Relaxed structures: Pm-3m TiRu(110) on Pm-3m Fe4N(110)

3 cells of TiRu(110) on 2 of Fe4N(110), with [1-11] along [1-10]; the film is strained by +1.0% and +1.0% in the plane and −0.5% along its normal. The learned potential PET-MAD placed the film on the substrate, for up to three pairs of terminations. DFT then relaxed up to 6 Å on each side of the interface, with the rest of the substrate held and the rest of the film rigid, and the same atoms of each slab alone.

The interface (40 Fe, 10 N, 18 Ru and 18 Ti atoms), relaxed in r2SCAN+rVV10:
86
Lattice="0 5.359 0 -7.5788 0 0 0 0 38.4" pbc="T T F"
N -5.684 0 6.817
Fe -3.789 0 6.817
N -1.895 0 6.817
Fe 0 0 6.817
Fe -3.789 2.679 6.817
Fe 0 2.679 6.817
Fe -5.684 1.34 8.157
Fe -1.895 1.34 8.157
Fe -5.684 4.019 8.157
Fe -1.895 4.019 8.157
Fe -3.789 0 9.497
Fe 0 0 9.497
N -5.684 2.679 9.497
Fe -3.789 2.679 9.497
N -1.895 2.679 9.497
Fe 0 2.679 9.497
Fe -5.684 1.34 10.836
Fe -1.895 1.34 10.836
Fe -5.684 4.019 10.836
Fe -1.895 4.019 10.836
N -5.684 0 12.176
Fe -3.789 0 12.176
N -1.895 0 12.176
Fe 0 0 12.176
Fe -3.789 2.679 12.176
Fe 0 2.679 12.176
Fe -5.684 1.34 13.516
Fe -1.895 1.34 13.516
Fe -5.684 4.019 13.516
Fe -1.895 4.019 13.516
Fe 0 5.358 14.72
Fe -3.796 0.009 14.771
Fe -3.795 2.688 14.821
Fe -0.006 2.678 14.758
N -5.678 2.702 14.88
N -1.912 2.668 14.882
Fe -5.522 1.302 16.157
Fe -2.069 4.087 16.154
Fe -2.13 1.359 16.288
Fe -5.475 4.026 16.285
Fe -0.006 0.028 17.121
Fe -0.014 2.704 17.149
N -5.629 0.087 17.579
N -1.957 5.307 17.582
Fe -3.79 2.704 18.273
Fe -3.793 0.035 18.379
Fe -6.123 1.703 18.686
Fe -1.457 3.712 18.697
Fe -1.266 1.152 18.835
Fe -6.322 4.255 18.835
Ti -7.574 0.035 20.728
Ti -2.576 1.864 20.697
Ru -7.576 2.712 20.742
Ti -4.995 3.564 20.694
Ru -5.027 0.886 20.785
Ru -2.544 4.542 20.79
Ti -6.314 1.824 22.844
Ti -1.252 3.605 22.845
Ti -3.784 0.036 22.869
Ru -1.263 0.934 22.888
Ru -3.784 2.715 22.895
Ru -6.303 4.495 22.887
Ti -7.571 0.035 25.004
Ru -5.046 0.929 25.023
Ti -2.516 1.823 25.01
Ru -7.571 2.715 25.017
Ti -5.048 3.607 25.01
Ru -2.518 4.502 25.023
Ru -1.254 0.928 27.137
Ru -3.781 2.714 27.137
Ru -6.307 4.501 27.137
Ti -3.783 0.036 27.161
Ti -6.309 1.822 27.161
Ti -1.257 3.609 27.161
Ru -5.043 0.929 29.295
Ru -7.569 2.715 29.295
Ru -2.517 4.501 29.295
Ti -7.568 0.034 29.362
Ti -2.516 1.821 29.362
Ti -5.042 3.607 29.362
Ru -1.25 0.925 31.304
Ru -3.776 2.712 31.304
Ru -6.302 4.498 31.304
Ti -3.774 0.038 31.465
Ti -6.3 1.824 31.465
Ti -1.248 3.611 31.465

The strained slab of Pm-3m TiRu(110) alone (18 Ru and 18 Ti atoms), relaxed in r2SCAN+rVV10:
36
Lattice="0 5.359 0 -7.5788 0 0 0 0 24" pbc="T T F"
Ti -3.019 1.711 6.635
Ti -5.546 3.497 6.635
Ti -0.493 5.284 6.635
Ru -5.546 0.817 6.79
Ru -0.493 2.604 6.79
Ru -3.019 4.39 6.79
Ru -1.757 0.818 8.8
Ti -6.81 1.711 8.752
Ru -4.283 2.604 8.8
Ti -1.758 3.498 8.752
Ru -6.81 4.391 8.8
Ti -4.284 5.284 8.752
Ru -5.547 0.818 10.937
Ti -3.021 1.711 10.922
Ru -0.494 2.604 10.937
Ti -5.547 3.497 10.922
Ru -3.021 4.39 10.937
Ti -0.494 5.283 10.922
Ru -1.757 0.817 13.047
Ru -4.284 2.603 13.047
Ru -6.81 4.39 13.047
Ti -6.812 1.712 13.071
Ti -1.759 3.498 13.071
Ti -4.286 5.284 13.071
Ru -5.546 0.818 15.205
Ru -0.493 2.604 15.205
Ru -3.019 4.391 15.205
Ti -3.018 1.71 15.272
Ti -5.545 3.496 15.272
Ti -0.492 5.283 15.272
Ru -1.753 0.815 17.214
Ru -4.279 2.601 17.214
Ru -6.805 4.387 17.214
Ti -6.803 1.713 17.375
Ti -1.751 3.5 17.375
Ti -4.277 5.286 17.375

The interface (40 Fe, 10 N, 18 Ru and 18 Ti atoms), relaxed in r2SCAN+rVV10:
86
Lattice="0 5.359 0 -7.5788 0 0 0 0 38.4" pbc="T T F"
Fe -5.684 1.34 6.813
Fe -1.895 1.34 6.813
Fe -5.684 4.019 6.813
Fe -1.895 4.019 6.813
Fe -3.789 0 8.153
Fe 0 0 8.153
N -5.684 2.679 8.153
Fe -3.789 2.679 8.153
N -1.895 2.679 8.153
Fe 0 2.679 8.153
Fe -5.684 1.34 9.492
Fe -1.895 1.34 9.492
Fe -5.684 4.019 9.492
Fe -1.895 4.019 9.492
N -5.684 0 10.832
Fe -3.789 0 10.832
N -1.895 0 10.832
Fe 0 0 10.832
Fe -3.789 2.679 10.832
Fe 0 2.679 10.832
Fe -5.684 1.34 12.172
Fe -1.895 1.34 12.172
Fe -5.684 4.019 12.172
Fe -1.895 4.019 12.172
Fe -3.789 0 13.512
Fe 0 0 13.512
N -5.684 2.679 13.512
Fe -3.789 2.679 13.512
N -1.895 2.679 13.512
Fe 0 2.679 13.512
Fe -1.904 1.329 14.804
Fe -1.904 4.037 14.815
Fe -5.682 1.359 14.887
Fe -5.687 4.037 14.88
N -1.903 0.013 16.146
Fe -7.553 2.719 16.146
Fe -3.837 2.737 16.125
Fe -7.575 0.015 16.154
Fe -3.812 0.054 16.176
N -5.694 0.038 16.268
Fe -1.862 1.421 17.42
Fe -1.942 4.029 17.482
Fe -5.805 1.339 17.735
Fe -5.619 4.114 17.718
Fe -0.221 0.22 18.63
Fe -3.787 2.384 18.584
Fe -0.071 3.02 18.639
Fe -3.613 5.199 18.68
N -1.956 2.736 18.911
N -5.688 2.772 19.096
Ti -1.826 1.399 20.448
Ru -1.734 4.101 20.612
Ti -4.401 3.27 20.709
Ti -6.807 4.912 20.726
Ru -6.801 2.097 20.789
Ru -4.366 0.526 20.855
Ru -0.563 0.468 22.82
Ru -3.056 2.305 22.824
Ti -0.578 3.133 22.76
Ti -3.042 4.983 22.78
Ti -5.594 1.386 22.895
Ru -5.61 4.047 22.878
Ru -4.335 0.488 24.987
Ti -1.814 1.383 24.955
Ru -6.875 2.268 24.985
Ti -4.323 3.18 24.978
Ru -1.812 4.06 24.978
Ti -6.889 4.942 24.968
Ru -0.552 0.487 27.096
Ti -5.607 1.381 27.12
Ru -3.079 2.273 27.096
Ti -0.555 3.167 27.12
Ru -5.605 4.059 27.096
Ti -3.081 4.954 27.12
Ru -4.341 0.487 29.254
Ti -1.814 1.379 29.321
Ru -6.867 2.274 29.254
Ti -4.34 3.166 29.321
Ru -1.815 4.06 29.254
Ti -6.866 4.952 29.321
Ru -0.548 0.484 31.263
Ru -3.074 2.27 31.263
Ru -5.6 4.057 31.263
Ti -5.598 1.383 31.424
Ti -0.546 3.169 31.424
Ti -3.072 4.955 31.424

The interface (40 Fe, 10 N, 18 Ru and 18 Ti atoms), relaxed in r2SCAN+rVV10:
86
Lattice="0 5.359 0 -7.5788 0 0 0 0 40.32" pbc="T T F"
Fe -5.684 4.019 7.313
Fe -1.895 4.019 7.313
Fe -3.789 0 8.652
Fe 0 0 8.652
N -5.684 2.679 8.652
Fe -3.789 2.679 8.652
N -1.895 2.679 8.652
Fe 0 2.679 8.652
Fe -5.684 1.34 9.992
Fe -1.895 1.34 9.992
Fe -5.684 4.019 9.992
Fe -1.895 4.019 9.992
N -5.684 0 11.332
Fe -3.789 0 11.332
N -1.895 0 11.332
Fe 0 0 11.332
Fe -3.789 2.679 11.332
Fe 0 2.679 11.332
Fe -5.684 1.34 12.672
Fe -1.895 1.34 12.672
Fe -5.684 4.019 12.672
Fe -1.895 4.019 12.672
Fe -3.789 0 14.011
Fe 0 0 14.011
N -5.684 2.679 14.011
Fe -3.789 2.679 14.011
N -1.895 2.679 14.011
Fe 0 2.679 14.011
Fe -5.673 4.03 15.28
Fe -1.91 4.026 15.303
Fe -5.674 1.341 15.366
Fe -1.908 1.351 15.426
Fe -0.01 5.259 16.624
Fe -7.552 2.507 16.663
Fe -3.814 2.522 16.668
Fe -3.777 5.249 16.685
N -5.678 5.312 16.653
N -1.898 5.279 16.724
Fe -1.879 3.658 17.796
Fe -5.682 3.801 17.779
Fe -5.658 1.185 18.103
Fe -1.945 1.111 18.245
Fe -7.533 5.356 19.128
N -5.68 2.613 19.277
Fe -3.864 0.023 19.378
Fe -7.545 2.507 19.431
N -1.895 2.531 19.544
Fe -3.813 2.58 19.471
Fe -1.87 4.36 20.018
Fe -5.73 4.218 20.186
Ti -1.838 1.922 21.528
Ti -6.892 0.342 21.903
Ru -4.357 1.077 21.921
Ti -4.236 3.808 22.011
Ru -6.939 2.935 22.053
Ru -1.78 4.761 22.246
Ti -3.076 0.33 24.084
Ti -5.604 2.052 24.069
Ru -3.075 2.925 24.123
Ti -0.535 3.797 24.108
Ru -5.594 4.739 24.104
Ru -0.543 1.172 24.15
Ti -6.868 0.269 26.23
Ti -1.807 2.053 26.245
Ti -4.329 3.847 26.23
Ru -4.342 1.161 26.259
Ru -6.848 2.952 26.263
Ru -1.813 4.731 26.272
Ti -3.071 0.269 28.394
Ru -0.543 1.161 28.37
Ti -5.597 2.055 28.394
Ru -3.069 2.947 28.37
Ti -0.545 3.842 28.394
Ru -5.595 4.734 28.37
Ru -4.331 1.162 30.528
Ru -6.857 2.948 30.528
Ru -1.805 4.734 30.528
Ti -6.856 0.268 30.595
Ti -1.804 2.054 30.595
Ti -4.33 3.84 30.595
Ru -0.538 1.158 32.537
Ru -3.064 2.945 32.537
Ru -5.591 4.731 32.537
Ti -3.062 0.271 32.698
Ti -5.588 2.057 32.698
Ti -0.536 3.844 32.698

The slab of Pm-3m Fe4N(110) alone (40 Fe and 10 N atoms), relaxed in r2SCAN+rVV10:
50
Lattice="0 5.359 0 -7.5788 0 0 0 0 26.88" pbc="T T F"
Fe -5.684 4.019 6.741
Fe -1.895 4.019 6.741
Fe -3.789 0 8.081
Fe 0 0 8.081
N -5.684 2.679 8.081
Fe -3.789 2.679 8.081
N -1.895 2.679 8.081
Fe 0 2.679 8.081
Fe -5.684 1.34 9.421
Fe -1.895 1.34 9.421
Fe -5.684 4.019 9.421
Fe -1.895 4.019 9.421
N -5.684 0 10.761
Fe -3.789 0 10.761
N -1.895 0 10.761
Fe 0 0 10.761
Fe -3.789 2.679 10.761
Fe 0 2.679 10.761
Fe -5.684 1.34 12.1
Fe -1.895 1.34 12.1
Fe -5.684 4.019 12.1
Fe -1.895 4.019 12.1
Fe -3.789 0 13.44
Fe 0 0 13.44
N -5.684 2.679 13.44
Fe -3.789 2.679 13.44
N -1.895 2.679 13.44
Fe 0 2.679 13.44
Fe -5.685 4.039 14.73
Fe -1.895 4.039 14.73
Fe -5.684 1.381 14.842
Fe -1.895 1.381 14.842
Fe -3.793 5.315 16.016
Fe -0.003 5.315 16.016
N -5.687 5.326 16.113
N -1.898 5.326 16.113
Fe -3.792 2.596 16.17
Fe -0.003 2.596 16.17
Fe -5.689 3.8 17.28
Fe -1.9 3.8 17.28
Fe -5.693 1.167 17.638
Fe -1.903 1.167 17.638
Fe -3.798 5.111 18.411
Fe -0.009 5.111 18.411
Fe -3.798 2.522 18.761
Fe -0.009 2.522 18.761
N -5.693 2.564 18.898
N -1.904 2.564 18.898
Fe -5.695 4.296 19.675
Fe -1.905 4.296 19.675
